Relaxed point defects in BaGaSbO (P63mc)

Each is one defect in a periodic cell, named by the atoms that it adds and removes. Nearby atoms may have rearranged, and its site needn't be the most stable one. Unless it was free, the lattice is the bulk crystal's, which may come from another functional.

Ba in place of one O atom (Ba15Ga14O13Sb14, charge -4), relaxed in r2SCAN+rVV10:
56
Lattice="2.1601 11.2242 0 -8.6404 7.4828 0 -2.1601 3.7414 12.7073" pbc="T T T"
Ba -2.157 6.242 0.027
Ba -6.396 13.885 0.116
Ba -0.013 2.946 0.204
Ba -6.113 6.041 0.186
Ba -0.313 9.784 0.166
Ba -4.484 9.961 0.176
Ba -2.07 13.577 0.15
O -0.043 7.328 0.93
O -4.144 7.518 0.95
O -2.293 3.881 0.961
O -2.324 11.155 0.955
O -6.441 11.455 0.965
O -4.169 14.858 0.962
Ga -6.433 18.758 1.889
Ga -2.171 3.75 2.835
Ga -4.298 7.469 2.822
Ga 0.001 7.466 2.807
Ga -2.167 11.146 2.825
Ga -6.522 11.292 2.834
Ga -4.234 14.981 2.834
Sb -6.55 6.29 3.632
Sb -8.661 9.885 3.619
Sb 0.079 10.001 3.611
Sb -2.158 6.234 3.778
Sb -4.378 9.978 3.751
Sb -2.15 13.66 3.779
Sb -6.447 13.774 3.768
Ba -4.433 5 6.323
Ba -6.517 8.732 6.319
Ba -2.187 8.707 6.326
Ba 0.027 12.387 6.322
Ba -8.6 12.477 6.331
Ba -6.504 16.234 6.326
Ba -4.293 12.456 6.368
O -2.206 3.708 6.756
O -4.373 7.498 7.08
O -6.43 11.212 7.067
O -2.154 11.168 7.083
O -4.413 14.928 7.109
O -8.648 14.995 7.064
O -6.432 18.676 7.126
Ga -2.164 3.809 8.634
Ga -6.416 11.237 8.943
Ga -8.63 15.039 8.943
Ga -4.419 7.493 8.958
Ga -2.134 11.154 8.964
Ga -4.438 14.91 8.987
Ga -6.434 18.649 9.007
Sb -2.204 8.655 9.941
Sb -6.492 8.804 9.972
Sb 0.025 12.223 9.969
Sb -4.239 12.426 9.967
Sb -8.293 12.668 9.995
Sb -6.503 16.197 10.03
Sb -2.494 16.315 9.984
Ba -2.119 3.828 11.517

Ba in place of one O atom (Ba15Ga14O13Sb14, charge +1, atomic moments summing to 0.4 μB), relaxed in r2SCAN+rVV10:
56
Lattice="2.1601 11.2242 0 -8.6404 7.4828 0 -2.1601 3.7414 12.7073" pbc="T T T"
Ba -2.19 6.268 0.033
Ba -4.457 9.996 0.071
Ba -2.076 13.55 0.062
Ba -6.393 13.822 0.07
Ba -0.083 3.046 0.235
Ba -6.029 5.918 0.224
Ba -0.375 9.699 0.207
O -2.333 3.872 0.912
O -0.018 7.304 0.884
O -4.232 7.548 0.894
O -2.308 11.133 0.888
O -6.47 11.373 0.894
O -4.161 14.791 0.909
Ga -6.488 18.724 2.32
Ga -2.216 3.78 2.792
Ga 0.025 7.432 2.761
Ga -4.299 7.525 2.775
Ga -2.192 11.177 2.763
Ga -6.489 11.278 2.772
Ga -4.243 14.929 2.783
Sb -6.521 6.257 3.635
Sb -8.668 9.947 3.65
Sb 0.045 9.975 3.629
Sb -2.168 6.258 3.727
Sb -4.372 9.992 3.732
Sb -6.442 13.745 3.72
Sb -2.15 13.65 3.74
Ba -4.383 5.018 6.284
Ba -6.505 8.726 6.32
Ba -2.165 8.75 6.336
Ba 0.014 12.415 6.296
Ba -8.599 12.491 6.285
Ba -6.479 16.23 6.328
Ba -4.311 12.479 6.378
O -2.172 3.743 6.937
O -4.325 7.509 7.1
O -6.457 11.206 7.104
O -2.163 11.226 7.15
O -8.636 14.999 7.091
O -4.348 14.971 7.143
O -6.465 18.695 7.137
Ga -2.168 3.743 8.748
Ga -4.32 7.532 8.946
Ga -8.639 15.018 8.941
Ga -6.448 11.186 8.954
Ga -2.209 11.207 9.001
Ga -4.386 14.96 8.993
Ga -6.438 18.664 8.984
Sb 0.02 12.43 9.884
Sb -8.565 12.519 9.851
Sb -2.194 16.25 9.883
Sb -6.455 8.717 9.99
Sb -2.145 8.738 9.989
Sb -4.338 12.482 10.009
Sb -6.491 16.221 10.023
Ba -2.092 3.786 11.775

Ba in place of one O atom (Ba15Ga14O13Sb14, charge +3, atomic moments summing to 0.4 μB), relaxed in r2SCAN+rVV10:
56
Lattice="2.1601 11.2242 0 -8.6404 7.4828 0 -2.1601 3.7414 12.7073" pbc="T T T"
Ba -4.453 10.014 0.038
Ba -2.114 13.549 0.036
Ba -6.36 13.828 0.041
Ba -0.051 3.254 0.081
Ba -5.89 5.901 0.133
Ba -0.507 9.6 0.118
O -2.353 3.856 0.845
O -0.008 7.266 0.848
O -4.187 7.57 0.856
O -2.288 11.134 0.865
O -6.443 11.387 0.858
O -4.177 14.828 0.89
Ga -2.259 3.775 2.717
Ga 0.021 7.367 2.723
Ga -4.246 7.551 2.73
Ga -2.207 11.197 2.736
Ga -6.445 11.276 2.728
Ga -6.471 18.653 2.651
Ga -4.256 14.893 2.76
Sb -8.674 9.954 3.522
Sb -6.457 6.223 3.595
Sb -0.008 9.913 3.591
Sb -2.175 6.225 3.715
Sb -4.359 9.985 3.72
Sb -6.458 13.724 3.716
Sb -2.151 13.651 3.725
Ba -4.352 4.993 6.325
Ba -6.499 8.713 6.333
Ba -2.165 8.751 6.349
Ba 0.016 12.438 6.303
Ba -8.622 12.487 6.319
Ba -6.487 16.228 6.345
Ba -4.343 12.486 6.39
O -2.162 3.73 7.041
O -4.311 7.482 7.126
O -6.505 11.194 7.14
O -2.152 11.268 7.131
O -8.637 14.972 7.127
O -4.338 14.991 7.162
O -6.488 18.709 7.16
Ga -2.165 3.739 8.85
Ga -4.285 7.535 8.967
Ga -6.483 11.156 8.981
Ga -2.212 11.273 8.971
Ga -8.636 15.033 8.968
Ga -4.394 14.972 9.004
Ga -6.451 18.67 9.001
Sb -2.13 8.823 9.936
Sb -8.605 12.512 9.937
Sb -6.437 8.685 9.971
Sb -4.378 12.48 9.974
Sb 0.016 12.464 9.978
Sb -6.493 16.232 10.033
Sb -2.176 16.243 9.952
Ba -2.132 3.808 11.946
Ba -4.348 10 12.694

Ba in place of one O atom (Ba15Ga14O13Sb14, charge -1, atomic moments summing to 0.4 μB), relaxed in r2SCAN+rVV10:
56
Lattice="2.1601 11.2242 0 -8.6404 7.4828 0 -2.1601 3.7414 12.7073" pbc="T T T"
Ba -2.161 6.231 0.025
Ba -4.509 9.963 0.071
Ba -2.055 13.541 0.068
Ba -6.384 13.873 0.075
Ba -0.025 2.965 0.243
Ba -6.067 6.003 0.211
Ba -0.376 9.725 0.221
O -2.306 3.851 0.925
O -0.027 7.302 0.907
O -4.161 7.541 0.909
O -2.361 11.131 0.913
O -6.449 11.439 0.921
O -4.136 14.823 0.905
Ga -6.463 18.734 2.228
Ga -2.192 3.762 2.8
Ga 0.022 7.441 2.783
Ga -4.281 7.515 2.785
Ga -2.205 11.164 2.784
Ga -6.499 11.308 2.793
Ga -4.224 14.959 2.775
Sb -6.508 6.271 3.642
Sb 0.034 9.986 3.638
Sb -2.161 6.248 3.743
Sb -8.659 9.948 3.668
Sb -4.391 9.993 3.734
Sb -2.151 13.656 3.74
Sb -6.426 13.778 3.731
Ba -4.392 5.017 6.293
Ba -6.51 8.726 6.323
Ba -2.167 8.745 6.334
Ba 0.014 12.429 6.297
Ba -8.596 12.486 6.289
Ba -6.493 16.237 6.317
Ba -4.312 12.47 6.381
O -2.173 3.757 6.932
O -4.334 7.515 7.082
O -6.451 11.202 7.102
O -2.158 11.218 7.133
O -8.637 14.992 7.07
O -4.371 14.962 7.112
O -6.468 18.692 7.127
Ga -2.175 3.773 8.757
Ga -4.338 7.51 8.942
Ga -8.647 14.984 8.933
Ga -6.448 11.203 8.966
Ga -2.182 11.198 8.996
Ga -4.394 14.965 8.974
Ga -6.455 18.666 8.986
Sb 0.024 12.439 9.865
Sb -8.576 12.493 9.862
Sb -2.22 16.237 9.868
Sb -6.47 8.709 9.982
Sb -2.15 8.704 9.983
Sb -4.316 12.473 9.998
Sb -6.504 16.199 10.008
Ba -2.149 3.748 11.793

Ba in place of one O atom (Ba15Ga14O13Sb14, charge -3, atomic moments summing to 0.4 μB), relaxed in r2SCAN+rVV10:
56
Lattice="2.1601 11.2242 0 -8.6404 7.4828 0 -2.1601 3.7414 12.7073" pbc="T T T"
Ba -2.177 6.24 0.034
Ba -0.297 9.753 0.134
Ba -2.068 13.577 0.131
Ba -6.404 13.868 0.107
Ba -0.016 2.951 0.229
Ba -6.115 6.017 0.171
Ba -4.455 9.988 0.171
O -0.053 7.327 0.917
O -4.178 7.53 0.932
O -2.284 11.153 0.934
O -4.167 14.853 0.931
O -2.281 3.865 0.956
O -6.451 11.43 0.964
Ga -6.47 18.657 1.991
Ga -2.168 3.752 2.833
Ga -4.297 7.495 2.805
Ga 0.004 7.46 2.793
Ga -2.156 11.161 2.805
Ga -6.518 11.297 2.836
Ga -4.23 14.977 2.802
Sb -6.539 6.292 3.623
Sb -8.658 9.881 3.634
Sb 0.091 10.005 3.607
Sb -4.369 9.994 3.748
Sb -2.168 6.243 3.767
Sb -2.151 13.666 3.768
Sb -6.437 13.788 3.753
Ba -4.433 4.998 6.326
Ba -6.517 8.735 6.32
Ba -2.191 8.71 6.332
Ba 0.021 12.393 6.33
Ba -8.593 12.487 6.324
Ba -6.499 16.243 6.341
Ba -4.293 12.46 6.392
O -2.199 3.717 6.754
O -4.372 7.494 7.081
O -6.436 11.21 7.081
O -2.157 11.168 7.105
O -4.415 14.932 7.136
O -8.65 15.004 7.059
O -6.438 18.69 7.135
Ga -2.141 3.815 8.623
Ga -8.64 15.049 8.935
Ga -4.411 7.482 8.955
Ga -2.153 11.143 8.982
Ga -6.421 11.225 8.953
Ga -4.463 14.915 9.01
Ga -6.44 18.665 9.012
Sb -2.212 8.645 9.955
Sb -6.485 8.789 9.975
Sb 0.006 12.222 9.979
Sb -4.255 12.425 9.97
Sb -8.265 12.695 10.006
Sb -6.526 16.218 10.036
Sb -2.476 16.293 9.969
Ba -2.102 3.856 11.496

Ba in place of one Sb atom (Ba15Ga14O14Sb13, charge +1), relaxed in r2SCAN+rVV10:
56
Lattice="2.1601 11.2242 0 -8.6404 7.4828 0 -2.1601 3.7414 12.7073" pbc="T T T"
Ba -6.452 6.259 0.009
Ba -0.072 9.962 0.013
Ba -2.203 13.72 0.049
Ba -2.128 6.207 0.053
Ba -4.336 9.974 0.081
Ba -6.456 13.707 0.091
O -2.143 3.658 0.643
O -6.518 18.712 0.631
O -6.523 11.191 0.709
O -4.267 7.451 0.832
O 0.013 7.502 0.833
O -2.196 11.237 0.842
O -4.319 15.034 0.877
Ga -1.924 3.396 2.47
Ga -6.591 18.932 2.455
Ga -6.833 10.982 2.559
Ga -4.24 7.457 2.699
Ga 0.039 7.475 2.697
Ga -2.22 11.238 2.715
Ga -4.379 15.062 2.736
Sb -2.05 6.022 3.611
Sb -6.568 6.471 3.615
Sb 0.038 10.088 3.644
Sb -2.112 13.765 3.644
Sb -4.368 9.962 3.655
Sb -6.489 13.671 3.651
Ba -8.685 9.936 4.939
Ba -4.22 4.866 6.294
Ba -2.155 8.732 6.296
Ba -4.487 12.471 6.275
Ba -6.394 16.379 6.27
Ba -6.075 8.561 6.536
Ba -8.626 12.912 6.513
Ba -0.405 12.25 6.56
O -6.466 19.014 6.943
O -1.919 3.59 6.955
O -6.71 11.113 6.955
O -4.319 14.98 7.022
O -4.065 7.29 7.221
O -2.485 11.114 7.231
O -8.566 15.284 7.209
Ga -6.478 18.844 8.844
Ga -2.043 3.671 8.86
Ga -6.585 11.156 8.853
Ga -4.341 14.976 8.886
Ga -4.191 7.333 9.095
Ga -2.378 11.209 9.1
Ga -8.569 15.161 9.081
Sb -8.604 12.519 9.927
Sb -2.094 16.047 9.916
Sb -6.368 16.377 9.933
Sb -6.424 8.717 9.953
Sb -4.501 12.523 9.953
Sb -0.018 12.454 9.97
Sb -2.142 8.773 10.078
Ba -2.153 6.219 12.512

Ba in place of one Sb atom (Ba15Ga14O14Sb13, charge +3), relaxed in r2SCAN+rVV10:
56
Lattice="2.1601 11.2242 0 -8.6404 7.4828 0 -2.1601 3.7414 12.7073" pbc="T T T"
Ba -2.19 13.724 0.024
O -2.113 3.625 0.695
O -4.327 7.4 0.749
O -0.041 7.499 0.747
O -6.556 18.738 0.687
O -2.244 11.216 0.813
O -6.424 11.257 0.832
O -4.351 15.019 0.85
Ga -1.948 3.436 2.526
Ga -6.638 18.876 2.514
Ga -4.312 7.325 2.591
Ga -0.093 7.48 2.586
Ga -6.084 11.434 2.594
Ga -2.214 11.256 2.662
Ga -4.35 15.078 2.692
Sb -2.111 6.06 3.611
Sb -6.608 6.425 3.633
Sb -0.023 10.025 3.644
Sb -2.142 13.755 3.639
Sb -4.319 9.801 3.681
Sb -6.587 13.795 3.679
Ba -8.606 9.975 5.204
Ba -4.219 4.819 6.326
Ba -4.533 12.473 6.296
Ba -6.389 16.417 6.346
Ba -2.145 8.721 6.405
Ba -0.465 12.213 6.512
Ba -8.675 12.994 6.545
Ba -6.015 8.479 6.575
O -1.869 3.542 6.919
O -6.78 11.081 6.91
O -6.471 19.075 6.923
O -4.331 14.97 7.025
O -2.536 11.112 7.224
O -4.029 7.226 7.255
O -8.544 15.331 7.259
Ga -2.036 3.649 8.833
Ga -6.621 11.138 8.826
Ga -6.493 18.869 8.837
Ga -4.334 14.967 8.894
Ga -4.184 7.296 9.132
Ga -2.406 11.196 9.098
Ga -8.545 15.174 9.134
Sb -6.433 8.71 9.941
Sb -0.048 12.449 9.924
Sb -8.627 12.509 9.92
Sb -4.527 12.501 9.914
Sb -2.069 16.021 9.922
Sb -6.342 16.396 9.937
Sb -2.147 8.755 10.085
Ba -2.098 6.239 12.605
Ba -8.692 9.988 12.643
Ba -4.324 9.9 12.685
Ba -6.466 13.645 12.674
Ba -2.245 13.724 12.669
Ba -8.646 17.526 12.682

Ba in place of one Sb atom (Ba15Ga14O14Sb13, charge +5), loosely relaxed in r2SCAN+rVV10:
56
Lattice="2.1601 11.2242 0 -8.6404 7.4828 0 -2.1601 3.7414 12.7073" pbc="T T T"
Ba -0.004 2.476 0
O -4.308 7.479 0.7
O 0.011 7.506 0.706
O -2.21 11.212 0.714
O -4.294 14.984 0.828
O -6.48 18.679 0.827
O -2.141 3.728 0.871
O -6.509 11.23 0.886
Ga -4.314 7.492 2.524
Ga -0.005 7.479 2.53
Ga -2.151 11.229 2.539
Ga -6.474 18.17 2.548
Ga -2.619 4.017 2.578
Ga -6.005 11.498 2.591
Ga -4.321 15.009 2.659
Sb -6.395 6.294 3.693
Sb -2.145 6.32 3.685
Sb -4.261 9.895 3.688
Sb -0.069 9.976 3.675
Sb -2.203 13.634 3.691
Sb -6.56 13.8 3.7
Ba -8.648 9.963 5.313
Ba -4.207 4.779 6.382
Ba -4.576 12.469 6.394
Ba -6.359 16.42 6.382
Ba -2.157 8.732 6.516
Ba -5.981 8.474 6.575
Ba -0.486 12.162 6.583
Ba -8.689 13.025 6.57
O -1.848 3.504 6.919
O -6.858 11.05 6.924
O -6.452 19.099 6.92
O -4.318 14.965 7.072
O -4.027 7.19 7.274
O -2.572 11.117 7.296
O -8.525 15.355 7.278
Ga -2.022 3.63 8.844
Ga -6.478 18.879 8.842
Ga -6.674 11.126 8.852
Ga -4.327 14.969 8.941
Ga -4.177 7.277 9.147
Ga -2.426 11.189 9.171
Ga -8.532 15.182 9.151
Sb -6.412 8.698 9.931
Sb -0.033 12.441 9.938
Sb -8.664 12.527 9.938
Sb -4.565 12.501 9.931
Sb -2.041 16.015 9.939
Sb -6.34 16.413 9.934
Sb -2.144 8.719 10.118
Ba -8.601 9.962 12.561
Ba -4.295 10.008 12.597
Ba -6.511 13.712 12.598
Ba -2.221 13.712 12.585
Ba -4.321 17.445 12.631
Ba -8.614 17.5 12.631

Ba in place of one Sb atom (Ba15Ga14O14Sb13, charge -1), relaxed in r2SCAN+rVV10:
56
Lattice="2.1601 11.2242 0 -8.6404 7.4828 0 -2.1601 3.7414 12.7073" pbc="T T T"
Ba -6.389 6.21 0.038
Ba -0.141 9.951 0.036
Ba -4.364 9.995 0.116
Ba -6.467 13.82 0.123
Ba -2.126 6.209 0.154
Ba -2.163 13.736 0.177
O -6.507 18.538 0.353
O -6.523 11.308 0.593
O -2.104 3.695 0.723
O -4.269 7.495 0.87
O -0.02 7.532 0.903
O -2.255 11.248 0.913
O -4.301 15.018 0.941
Ga -6.508 19.002 2.151
Ga -6.926 11.134 2.43
Ga -1.753 3.464 2.584
Ga -4.254 7.507 2.754
Ga -0.013 7.565 2.789
Ga -2.268 11.279 2.798
Ga -4.352 15.039 2.826
Sb 0.044 10.169 3.618
Sb -2.127 6.154 3.665
Sb -6.535 6.415 3.672
Sb -4.511 9.999 3.679
Sb -6.541 13.684 3.653
Sb -2.134 13.793 3.692
Ba -8.433 9.451 4.492
Ba -2.115 8.733 6.25
Ba -6.462 16.316 6.236
Ba -4.293 4.931 6.305
Ba -4.438 12.483 6.267
Ba -8.663 12.633 6.437
Ba -0.283 12.399 6.516
Ba -6.116 8.573 6.631
O -6.455 18.9 7.021
O -2.099 3.686 7.11
O -6.576 11.122 7.069
O -4.366 14.981 7.072
O -2.354 11.174 7.187
O -8.594 15.07 7.152
O -4.052 7.344 7.274
Ga -6.527 11.162 8.947
Ga -4.389 14.974 8.928
Ga -6.49 18.782 8.904
Ga -2.142 3.717 8.992
Ga -8.589 15.044 9.019
Ga -4.172 7.378 9.139
Ga -2.296 11.221 9.051
Sb -6.427 8.695 10.03
Sb -8.599 12.488 9.962
Sb -4.424 12.504 9.992
Sb -0.014 12.455 9.994
Sb -2.187 16.104 9.999
Sb -6.435 16.317 9.977
Sb -2.094 8.787 10.069
Ba -2.163 6.227 12.503

Ba in place of one Sb atom (Ba15Ga14O14Sb13, charge +2, atomic moments summing to 0.5 μB), relaxed in r2SCAN+rVV10:
56
Lattice="2.1601 11.2242 0 -8.6404 7.4828 0 -2.1601 3.7414 12.7073" pbc="T T T"
Ba -2.134 6.217 0.005
Ba -4.335 9.96 0.032
Ba -6.467 13.722 0.046
Ba -2.18 13.728 0.038
O -2.123 3.684 0.692
O -6.511 18.711 0.677
O -4.296 7.441 0.791
O 0.003 7.517 0.797
O -6.514 11.201 0.756
O -2.212 11.234 0.824
O -4.324 15.007 0.866
Ga -1.93 3.529 2.526
Ga -6.537 18.83 2.505
Ga -4.269 7.422 2.645
Ga 0.007 7.495 2.649
Ga -6.678 11.09 2.597
Ga -2.226 11.247 2.684
Ga -4.365 15.023 2.716
Sb -2.082 6.105 3.622
Sb -6.552 6.408 3.628
Sb -4.366 9.907 3.649
Sb 0.022 10.082 3.64
Sb -2.102 13.765 3.635
Sb -6.543 13.698 3.659
Ba -8.639 9.951 5.101
Ba -4.211 4.838 6.314
Ba -4.519 12.471 6.281
Ba -6.391 16.395 6.298
Ba -2.149 8.739 6.36
Ba -6.04 8.512 6.548
Ba -0.432 12.233 6.546
Ba -8.654 12.956 6.524
O -1.891 3.565 6.931
O -6.761 11.084 6.918
O -6.463 19.041 6.923
O -4.324 14.973 7.02
O -4.04 7.257 7.235
O -2.513 11.127 7.231
O -8.556 15.31 7.23
Ga -2.033 3.656 8.843
Ga -6.613 11.14 8.827
Ga -6.484 18.856 8.83
Ga -4.341 14.971 8.887
Ga -4.181 7.312 9.11
Ga -2.396 11.211 9.104
Ga -8.556 15.17 9.104
Sb -6.422 8.71 9.932
Sb -0.029 12.448 9.94
Sb -8.614 12.516 9.913
Sb -4.53 12.514 9.93
Sb -2.081 16.024 9.913
Sb -6.351 16.394 9.932
Sb -2.144 8.768 10.082
Ba -2.154 6.216 12.557
Ba -8.631 9.979 12.675
Ba -2.228 13.722 12.69

Ba in place of one Sb atom (Ba15Ga14O14Sb13, charge +4, atomic moments summing to 0.4 μB), relaxed in r2SCAN+rVV10:
56
Lattice="2.1601 11.2242 0 -8.6404 7.4828 0 -2.1601 3.7414 12.7073" pbc="T T T"
Ba -0.001 2.475 0.037
O -4.311 7.474 0.716
O 0.007 7.507 0.744
O -2.15 3.741 0.795
O -6.489 11.239 0.818
O -2.202 11.226 0.753
O -4.303 14.994 0.828
O -6.489 18.662 0.762
Ga -4.297 7.468 2.548
Ga -6.477 18.358 2.542
Ga -2.347 3.878 2.591
Ga 0.002 7.49 2.576
Ga -2.179 11.241 2.59
Ga -6.271 11.344 2.612
Ga -4.335 15.012 2.663
Sb -6.436 6.325 3.677
Sb -2.13 6.279 3.67
Sb -4.299 9.879 3.677
Sb -0.036 10.014 3.67
Sb -2.159 13.688 3.674
Sb -6.555 13.771 3.687
Ba -8.652 9.955 5.251
Ba -4.211 4.798 6.372
Ba -4.561 12.466 6.364
Ba -6.369 16.407 6.363
Ba -2.154 8.733 6.481
Ba -5.996 8.485 6.568
Ba -0.478 12.18 6.574
Ba -8.684 13.007 6.561
O -1.868 3.523 6.926
O -6.832 11.061 6.922
O -6.458 19.072 6.923
O -4.318 14.963 7.063
O -4.031 7.211 7.27
O -2.56 11.116 7.283
O -8.533 15.341 7.272
Ga -2.031 3.639 8.847
Ga -6.667 11.133 8.847
Ga -6.479 18.867 8.84
Ga -4.324 14.969 8.934
Ga -4.178 7.289 9.145
Ga -8.538 15.174 9.145
Ga -2.419 11.188 9.16
Sb -6.417 8.704 9.933
Sb -0.032 12.442 9.941
Sb -8.66 12.526 9.942
Sb -4.555 12.502 9.93
Sb -2.048 16.025 9.948
Sb -6.341 16.401 9.936
Sb -2.141 8.721 10.125
Ba -8.607 9.965 12.585
Ba -4.3 10.002 12.631
Ba -6.499 13.722 12.641
Ba -2.224 13.707 12.619
Ba -8.615 17.495 12.67
Ba -4.323 17.463 12.673

Ga in place of one O atom (Ba14Ga15O13Sb14, charge +1), relaxed in r2SCAN+rVV10:
56
Lattice="2.1601 11.2242 0 -8.6404 7.4828 0 -2.1601 3.7414 12.7073" pbc="T T T"
O 0.065 7.478 0.738
O -6.483 11.256 0.737
O -2.127 3.868 0.793
O -4.289 7.451 0.776
O -2.266 11.088 0.794
O -4.216 14.931 0.762
Ga 0.22 12.334 2.031
Ga -6.201 18.584 2.345
Ga -4.275 7.462 2.638
Ga 0.089 7.487 2.596
Ga -6.469 11.254 2.595
Ga -4.228 14.937 2.624
Ga -2.098 3.867 2.658
Ga -2.263 11.103 2.662
Sb -8.584 9.933 3.627
Sb 0.05 9.965 3.638
Sb -2.114 13.642 3.635
Sb -6.425 13.722 3.614
Sb -6.363 6.18 3.68
Sb -2.093 6.305 3.658
Sb -4.409 9.922 3.657
Ba -4.277 4.958 6.367
Ba -6.46 8.674 6.401
Ba -2.134 8.733 6.386
Ba -4.315 12.443 6.383
Ba 0.036 12.444 6.374
Ba -8.613 12.454 6.357
Ba -6.448 16.194 6.366
O -2.121 3.715 7.12
O -4.271 7.452 7.148
O -8.61 14.945 7.141
O -4.284 14.944 7.129
O -6.475 11.182 7.15
O -2.136 11.227 7.151
O -6.464 18.675 7.158
Ga -2.142 3.713 8.98
Ga -4.271 7.444 9.006
Ga -6.49 11.174 9.01
Ga -2.151 11.228 9.011
Ga -8.612 14.937 9.003
Ga -4.303 14.946 8.99
Ga -6.469 18.665 9.018
Sb -6.425 8.684 9.986
Sb -2.111 8.741 9.978
Sb -8.634 12.444 9.993
Sb -4.322 12.462 9.965
Sb 0.036 12.478 10
Sb -6.439 16.184 9.996
Sb -2.115 16.18 9.991
Ba -2.154 6.385 12.615
Ba -8.466 9.867 12.649
Ba -2.268 13.644 12.62
Ba -4.275 10.026 12.669
Ba -6.545 13.675 12.666
Ba -4.241 17.384 12.698
Ba -8.561 17.481 12.677

Ga in place of one O atom (Ba14Ga15O13Sb14, charge +3), loosely relaxed in r2SCAN+rVV10:
56
Lattice="2.1601 11.2242 0 -8.6404 7.4828 0 -2.1601 3.7414 12.7073" pbc="T T T"
O -4.319 7.48 0.748
O -0.009 7.498 0.744
O -2.137 11.205 0.749
O -2.163 3.745 0.754
O -6.474 11.234 0.757
O -4.316 14.986 0.772
Ga -6.458 18.709 1.961
Ga -2.234 3.773 2.602
Ga 0.016 7.427 2.594
Ga -4.245 7.544 2.598
Ga -6.369 11.218 2.604
Ga -2.159 11.308 2.599
Ga -4.38 14.919 2.618
Sb -6.516 6.266 3.539
Sb -8.645 9.933 3.531
Sb 0.028 9.988 3.533
Sb -2.167 6.231 3.625
Sb -4.256 9.98 3.615
Sb -6.522 13.663 3.617
Sb -2.207 13.752 3.614
Ga -6.478 18.714 4.63
Ba -4.353 5.046 6.354
Ba -2.095 8.722 6.361
Ba -6.24 8.862 6.387
Ba -8.7 12.419 6.355
Ba -4.346 12.466 6.371
Ba -0.251 12.597 6.378
Ba -6.479 15.939 6.388
O -6.478 18.71 6.611
O -2.237 3.794 7.134
O -2.234 11.199 7.145
O -6.507 11.278 7.149
O -8.662 14.876 7.15
O -4.265 14.923 7.146
O -4.225 7.5 7.152
Ga -6.489 18.694 8.663
Ga -2.203 3.757 8.997
Ga -4.275 7.47 9.012
Ga -6.529 11.221 9.01
Ga -2.202 11.223 9.007
Ga -8.661 14.925 9.013
Ga -4.31 14.955 9.01
Sb -6.522 8.667 9.843
Sb 0.076 12.44 9.849
Sb -6.479 16.293 9.85
Sb -2.139 8.761 9.984
Sb -8.663 12.46 10.016
Sb -4.354 12.465 9.981
Sb -2.155 16.217 10.015
Ba -2.276 13.652 12.54
Ba -2.154 6.4 12.575
Ba -8.488 9.9 12.558
Ba -4.312 9.977 12.648
Ba -6.491 13.724 12.643
Ba -4.317 17.447 12.658
Ba -8.624 17.485 12.656

Ga in place of one O atom (Ba14Ga15O13Sb14, charge -1), loosely relaxed in r2SCAN+rVV10:
56
Lattice="2.1601 11.2242 0 -8.6404 7.4828 0 -2.1601 3.7414 12.7073" pbc="T T T"
Ba -6.225 6.054 0.047
Ba -2.198 6.278 0.048
Ba -4.383 9.973 0.045
Ba -6.407 13.837 0.049
Ba -0.179 9.814 0.056
Ba -2.107 13.61 0.064
Ba -0.012 3.224 0.153
O -0.015 7.385 0.846
O -2.349 3.859 0.913
O -4.26 7.531 0.855
O -2.241 11.164 0.856
O -6.325 11.394 0.887
O -4.221 14.877 0.86
Ga -6.427 18.731 2.158
Ga -4.322 7.488 2.726
Ga 0.004 7.489 2.719
Ga -2.155 11.173 2.723
Ga -4.253 14.982 2.731
Ga -2.2 3.761 2.778
Ga -6.441 11.283 2.753
Sb -6.52 6.267 3.628
Sb -8.639 9.935 3.605
Sb 0.073 10.011 3.602
Sb -2.164 6.256 3.713
Sb -4.34 9.962 3.708
Sb -2.175 13.662 3.714
Sb -6.465 13.763 3.69
Ba -4.362 4.971 6.34
Ba -6.474 8.694 6.34
Ba 0.021 12.426 6.296
Ba -6.514 16.192 6.344
Ba -2.153 8.707 6.359
Ba -8.653 12.44 6.352
Ba -4.371 12.448 6.358
O -2.188 11.223 7.018
O -2.183 3.713 7.054
O -4.355 14.945 7.097
O -6.449 18.67 7.07
O -4.306 7.441 7.152
O -6.522 11.176 7.15
O -8.655 14.919 7.179
Ga -2.188 3.646 8.907
Ga -2.157 11.247 8.886
Ga -6.51 18.654 8.938
Ga -4.3 7.44 9.014
Ga -6.511 11.164 9.017
Ga -8.663 14.941 9.045
Ga -4.344 14.934 8.966
Sb -2.166 8.802 9.935
Sb -6.472 8.652 9.983
Sb -8.699 12.424 10.043
Sb -4.319 12.443 9.969
Sb 0.009 12.424 9.958
Sb -6.467 16.188 10.002
Sb -2.128 16.15 10.019
Ga -2.143 4.063 11.9

Ga in place of one O atom (Ba14Ga15O13Sb14, charge -3), loosely relaxed in r2SCAN+rVV10:
56
Lattice="2.1601 11.2242 0 -8.6404 7.4828 0 -2.1601 3.7414 12.7073" pbc="T T T"
Ba -6.142 6.05 0.027
Ba -2.187 6.262 0.025
Ba -0.021 3.051 0.11
Ba -0.415 9.722 0.056
Ba -4.505 9.938 0.081
Ba -2.035 13.58 0.06
Ba -6.392 13.871 0.069
O -2.318 3.895 0.92
O -0.015 7.295 0.894
O -4.198 7.534 0.9
O -2.382 11.189 0.883
O -6.399 11.431 0.92
O -4.163 14.835 0.868
Ga -6.505 18.76 2.091
Ga -2.193 11.172 2.74
Ga -4.213 14.979 2.73
Ga -2.174 3.782 2.781
Ga -4.323 7.482 2.766
Ga 0.014 7.473 2.757
Ga -6.497 11.293 2.783
Sb -6.51 6.241 3.618
Sb -8.665 9.95 3.63
Sb 0.024 9.998 3.605
Sb -2.167 6.261 3.743
Sb -4.37 9.974 3.726
Sb -2.138 13.665 3.73
Sb -6.434 13.778 3.711
Ba -4.333 4.979 6.339
Ba -6.485 8.669 6.265
Ba -2.135 8.75 6.322
Ba -8.65 12.449 6.318
Ba -4.328 12.466 6.32
Ba 0.031 12.463 6.313
Ba -6.497 16.211 6.304
O -6.475 11.161 6.969
O -2.161 3.726 7.122
O -4.286 7.479 7.06
O -2.154 11.251 7.067
O -8.64 14.951 7.106
O -4.346 14.967 7.067
O -6.463 18.675 7.062
Ga -6.534 11.194 8.845
Ga -4.298 7.442 8.932
Ga -2.143 11.259 8.94
Ga -4.311 14.975 8.944
Ga -6.506 18.672 8.938
Ga -2.155 3.718 8.997
Ga -8.62 14.92 8.98
Sb -6.446 8.704 9.906
Sb -2.126 8.774 9.935
Sb -4.374 12.446 9.896
Sb -8.608 12.433 10.01
Sb 0.034 12.463 10.005
Sb -6.458 16.202 10.003
Sb -2.129 16.198 10.02
Ga -2.251 3.839 12.408
